Relaxed surfaces of HfZr2N4 (C2/m)

Miller indices refer to the conventional cell with roughly a = 10.4 Å, b = 3.1 Å, c = 10.4 Å, beta = 90.0°. A slab's termination, or an adsorbate's site, needn't be the most stable one. Unless it was free, the lattice is the bulk crystal's, which may come from another functional.

A (001) slab (4 Hf, 16 N and 8 Zr atoms), relaxed in r2SCAN with the first 12 atoms held:
28
Lattice="3.117 0 0 0 10.4141 0 0 0 25.4576" pbc="T T F"
Hf 0 3.835 10.848
Hf 1.559 9.042 10.848
N 1.559 2.401 11.349
N 0 7.608 11.349
Zr 0 1.191 12.694
N 0 4.929 12.69
Zr 1.559 6.398 12.694
N 1.559 10.136 12.69
N 1.559 2.376 14.047
N 0 7.583 14.047
Zr 0 3.823 14.551
Zr 1.559 9.031 14.551
N 1.559 0.231 7.517
Zr 0 9.478 7.982
N 1.559 7.869 8.775
N 0 2.85 8.987
Hf 1.559 1.61 9.174
Hf 0 6.597 9.551
N 0 10.267 9.974
N 1.559 5.303 10.255
N 0 0.086 15.157
N 1.559 5.042 15.474
Zr 1.559 1.368 15.893
Zr 0 6.802 16.282
N 1.559 8.066 16.439
N 0 2.653 16.674
Zr 1.559 4.244 17.456
N 0 5.408 17.945

A (20-3) slab (16 Hf, 64 N and 32 Zr atoms), relaxed in r2SCAN:
112
Lattice="6.2341 0 0 1.5585 18.7751 0 0 0 26.5969" pbc="T T F"
N 6.177 0.433 7.859
N 3.034 16.161 7.87
N 6.163 16.167 7.875
N 1.404 13.167 8.196
N 4.516 13.19 8.235
N 1.631 10.197 8.473
N 4.749 10.209 8.477
Hf 1.472 15.163 8.737
N 1.58 7.16 8.8
N 4.708 7.164 8.8
Hf 4.591 15.218 8.767
Hf 2.961 17.981 8.763
Hf 6.27 17.977 8.786
Zr 3.202 8.893 8.854
Zr 6.317 8.872 8.862
Zr 2.89 12.041 8.882
Zr 6.002 12.05 8.889
Zr 6.215 2.128 9.007
N 4.682 4.114 9.142
N 1.577 4.13 9.175
Zr 6.252 5.678 9.152
Zr 3.138 5.765 9.16
Zr 3.109 2.633 9.542
N 1.632 1.177 9.836
N 4.581 1.172 9.874
N 1.496 17.2 10.021
N 4.61 17.198 10.049
N 3.073 14.645 10.522
N 6.195 14.613 10.511
N 1.546 11.794 10.772
N 4.662 11.789 10.779
N 3.143 8.916 10.962
N 6.27 8.91 10.963
N 6.249 5.893 11.234
N 3.131 5.931 11.252
N 3.125 2.916 11.629
Hf 1.518 13.767 11.68
Hf 4.648 13.755 11.677
Zr 3.112 16.742 11.66
N 6.237 2.894 11.782
Zr 1.543 4.43 11.821
Zr 4.707 4.452 11.839
Zr 6.193 16.827 11.775
Zr 1.592 7.7 11.857
Zr 4.695 7.726 11.867
Hf 3.121 10.892 11.924
Hf 6.241 10.885 11.922
Zr 1.544 1.212 11.977
Zr 4.7 1.265 11.968
N 1.558 18.588 12.357
N 4.681 18.603 12.403
N 1.53 15.699 12.731
N 4.633 15.701 12.738
N 3.102 12.815 13.057
N 6.211 12.827 13.058
N 1.556 10.144 13.31
N 4.678 10.105 13.287
N 3.132 7.434 13.54
N 6.257 7.422 13.539
N 1.601 4.548 13.859
N 4.704 4.55 13.865
N 1.553 1.646 14.194
N 4.676 1.661 14.24
Zr 6.21 0.209 14.629
Zr 3.132 0.262 14.62
Hf 3.113 9.357 14.672
Hf 6.227 9.365 14.675
Zr 1.539 12.523 14.73
Zr 4.642 12.55 14.74
Zr 6.275 3.422 14.822
Zr 1.527 15.797 14.758
Zr 4.691 15.819 14.776
N 6.231 17.355 14.815
Zr 3.122 3.507 14.936
Hf 1.586 6.494 14.92
Hf 4.716 6.482 14.917
N 3.109 17.333 14.968
N 3.103 14.318 15.345
N 6.22 14.356 15.363
N 3.091 11.333 15.635
N 6.198 11.34 15.634
N 1.573 8.46 15.818
N 4.688 8.456 15.825
N 3.161 5.604 16.075
N 6.273 5.637 16.086
N 1.624 3.051 16.548
N 4.738 3.049 16.576
N 0.095 0.302 16.723
N 3.043 0.298 16.761
Zr 3.125 17.617 17.055
Zr 3.096 14.484 17.437
Zr 6.216 14.571 17.445
N 4.657 16.119 17.422
N 1.552 16.135 17.455
Zr 6.253 18.121 17.59
Zr 3.344 8.208 17.714
Zr 6.466 8.2 17.708
Zr 3.032 11.356 17.743
Zr 6.151 11.378 17.735
Hf 3.273 2.268 17.834
Hf 6.198 2.272 17.811
Hf 1.643 5.031 17.83
N 1.526 13.085 17.797
N 4.655 13.089 17.797
Hf 4.762 5.087 17.86
N 1.485 10.04 18.119
N 4.603 10.053 18.124
N 1.718 7.06 18.362
N 4.83 7.082 18.401
N 4.732 1.042 18.738
N 3.2 4.088 18.727
N 6.305 4.082 18.721

A (001) slab (2 Hf, 8 N and 4 Zr atoms), relaxed in r2SCAN with the first 6 atoms held:
14
Lattice="3.117 0 0 -1.5585 5.207 0 0 0 24.1014" pbc="T T F"
N 0 0 10.097
Hf 0 3.835 10.848
N 1.559 2.401 11.349
Zr 0 1.191 12.694
N 0 4.929 12.69
N 1.559 2.376 14.047
N 1.559 0.32 7.584
Zr 1.559 4.311 7.995
N 0 2.845 8.792
Hf 1.559 1.45 9.366
Zr 0 3.881 14.683
N 0 0.056 15.184
Zr 1.559 1.506 15.969
N 0 2.725 16.435

A (203) slab (16 Hf, 64 N and 32 Zr atoms), relaxed in r2SCAN:
112
Lattice="6.2341 0 0 -1.5585 18.8175 0 0 0 26.5708" pbc="T T F"
N 0.033 2.389 7.845
N 1.639 5.484 7.81
N 4.765 5.497 7.808
N 3.384 8.538 8.203
N 0.262 8.56 8.168
N -0.12 11.599 8.449
N 3.007 11.588 8.46
Zr 1.519 3.646 8.714
Zr 4.812 3.677 8.734
Zr 0.099 6.523 8.664
Zr 3.212 6.473 8.698
Zr 1.928 9.702 8.827
Zr 5.038 9.717 8.828
Hf 1.434 12.867 8.884
Hf 4.552 12.894 8.889
N -0.055 14.58 8.87
N 3.07 14.578 8.867
Zr 0.003 0.729 9.056
Hf 1.518 15.965 9.223
Hf 4.634 16.046 9.218
N -0.028 17.579 9.221
N 3.08 17.568 9.195
Zr 3.109 0.264 9.574
N 1.636 1.703 9.889
N 4.594 1.705 9.88
N 0.064 4.458 9.977
N 3.181 4.479 10.024
N 1.62 7.006 10.48
N 4.741 7.015 10.49
N 0.024 9.908 10.73
N 3.143 9.91 10.738
N 1.496 12.827 10.949
N 4.631 12.836 10.95
N 1.522 15.827 11.284
N 4.645 15.862 11.269
Zr 1.639 4.905 11.632
Zr 0.053 7.899 11.638
Zr 3.178 7.917 11.636
Zr 4.712 4.858 11.722
N 1.545 18.804 11.667
N 6.207 0.012 11.79
Hf -0.06 17.314 11.836
Zr 1.549 10.813 11.894
Zr 4.669 10.821 11.893
Zr -0.04 14.048 11.853
Zr 3.065 14.002 11.873
Hf 3.106 17.289 11.859
Hf 4.699 1.637 11.973
Hf 1.539 1.669 11.999
N -0.003 3.055 12.347
N 3.113 3.051 12.38
N 0.065 5.953 12.706
N 3.158 5.954 12.717
N 1.595 8.869 13.038
N 4.7 8.859 13.041
N 0 11.534 13.308
N 3.117 11.613 13.263
N 1.522 14.278 13.533
N 4.651 14.289 13.53
N -0.041 17.193 13.853
N 3.052 17.194 13.864
N 1.563 1.278 14.191
N 4.679 1.274 14.224
Hf -0.023 2.693 14.597
Hf 3.137 2.66 14.571
Hf 3.177 5.833 14.735
Hf 0.011 5.858 14.712
Zr 0.052 9.146 14.698
Zr 3.157 9.099 14.718
Zr 1.568 12.335 14.677
Zr 4.682 12.327 14.678
N 4.703 4.317 14.781
Zr 4.639 18.289 14.849
N 1.572 4.343 14.904
Zr -0.061 15.23 14.935
Zr 3.064 15.248 14.933
Zr 1.478 18.242 14.939
N 1.595 7.32 15.287
N 4.706 7.285 15.301
N 1.621 10.32 15.621
N 4.72 10.311 15.621
N -0.026 13.237 15.833
N 3.093 13.239 15.84
N 1.497 16.141 16.091
N 4.61 16.133 16.081
N -0.064 18.668 16.547
N 3.053 18.689 16.594
N 0.082 2.624 16.691
N 3.04 2.627 16.682
Zr 1.567 4.065 16.997
N 3.145 5.568 17.35
Hf 1.599 7.182 17.347
N 0.037 5.579 17.376
Hf 4.717 7.101 17.353
Zr 4.672 3.601 17.514
N 0.047 8.569 17.704
N 3.172 8.568 17.7
Hf 1.683 10.28 17.687
Hf 4.799 10.253 17.682
Zr 1.189 13.445 17.744
Zr 4.313 13.43 17.743
Zr 6.097 0.653 17.837
Zr 3.156 0.684 17.857
Zr 3.018 16.624 17.907
Zr -0.095 16.674 17.872
N 3.237 11.548 18.122
N 0.11 11.559 18.111
N -0.267 14.609 18.368
N 2.855 14.587 18.403
N 4.642 1.94 18.726
N 4.586 17.65 18.763
N 1.478 17.663 18.76

A (101) slab (6 Hf, 24 N and 12 Zr atoms), relaxed in r2SCAN:
42
Lattice="3.117 0 0 0 14.7739 0 0 0 28.1626" pbc="T T F"
N 1.559 5.066 8.49
Zr 1.559 3.089 9.184
N 0 1.661 9.401
Zr 0 6.075 9.435
N 1.559 8.11 9.35
Hf 0 9.347 9.915
N 1.559 11.069 10.34
N 0 3.964 10.562
Hf 0 12.433 10.923
Zr 0 0.891 11.296
N 1.559 6.271 11.319
N 1.559 13.972 11.252
Zr 1.559 4.223 12.007
N 0 9.038 11.953
N 1.559 1.973 12.382
Zr 0 6.98 12.58
N 0 11.949 12.92
Zr 1.559 10.075 13.001
N 0 4.795 13.465
Hf 1.559 13.264 13.777
N 0 0 14.081
N 1.559 7.387 14.081
Hf 1.559 1.51 14.385
N 0 9.979 14.697
N 0 2.825 15.243
Zr 1.559 4.699 15.161
Zr 0 7.794 15.583
N 1.559 12.801 15.78
N 0 5.736 16.21
Zr 1.559 10.551 16.156
N 1.559 8.503 16.844
N 1.559 0.802 16.91
Zr 0 13.883 16.867
Hf 0 2.341 17.24
N 0 10.81 17.6
N 1.559 3.705 17.823
Hf 0 5.427 18.248
Zr 0 8.699 18.728
N 1.559 6.664 18.812
N 0 13.113 18.762
Zr 1.559 11.685 18.979
N 1.559 9.708 19.672
